Relaxed crystal structures

RbCuZrTe3 (P21/m), relaxed in r2SCAN:
{"group": "P2_1/m", "cell": {"a": 9.683, "b": 4.183, "c": 10.459, "beta": 113.26}, "sites": [["Rb", "2e", 0.2295, 0.25, 0.2573], ["Cu", "2e", 0.0868, 0.25, 0.602], ["Zr", "2e", 0.6931, 0.25, 0.1684], ["Te", "2e", 0.1113, 0.25, 0.859], ["Te", "2e", 0.5311, 0.25, 0.8547], ["Te", "2e", 0.7864, 0.25, 0.4602]]}

RbCuZrTe3 (Cmcm), relaxed in r2SCAN:
{"group": "Cmcm", "cell": {"a": 4.161, "b": 16.424, "c": 10.964}, "sites": [["Rb", "4c", 0, 0.7489, 0.25], ["Cu", "4c", 0, 0.4687, 0.25], ["Zr", "4a", 0, 0, 0], ["Te", "4c", 0, 0.065, 0.25], ["Te", "8f", 0, 0.3797, 0.0549]]}

KAgZrTe3 (P21/m), relaxed in r2SCAN:
{"group": "P2_1/m", "cell": {"a": 8.798, "b": 4.24, "c": 10.862, "beta": 110.4}, "sites": [["K", "2e", 0.2434, 0.25, 0.2093], ["Ag", "2e", 0.4242, 0.25, 0.9013], ["Zr", "2e", 0.8048, 0.25, 0.3312], ["Te", "2e", 0.412, 0.25, 0.6425], ["Te", "2e", 0.77, 0.25, 0.0602], ["Te", "2e", 0.9453, 0.25, 0.6266]]}

KAgZrTe3 (Cmcm), relaxed in r2SCAN:
{"group": "Cmcm", "cell": {"a": 4.233, "b": 15.689, "c": 11.208}, "sites": [["K", "4c", 0, 0.7566, 0.25], ["Ag", "4c", 0, 0.4586, 0.25], ["Zr", "4a", 0, 0, 0], ["Te", "4c", 0, 0.0725, 0.25], ["Te", "8f", 0, 0.3713, 0.0392]]}
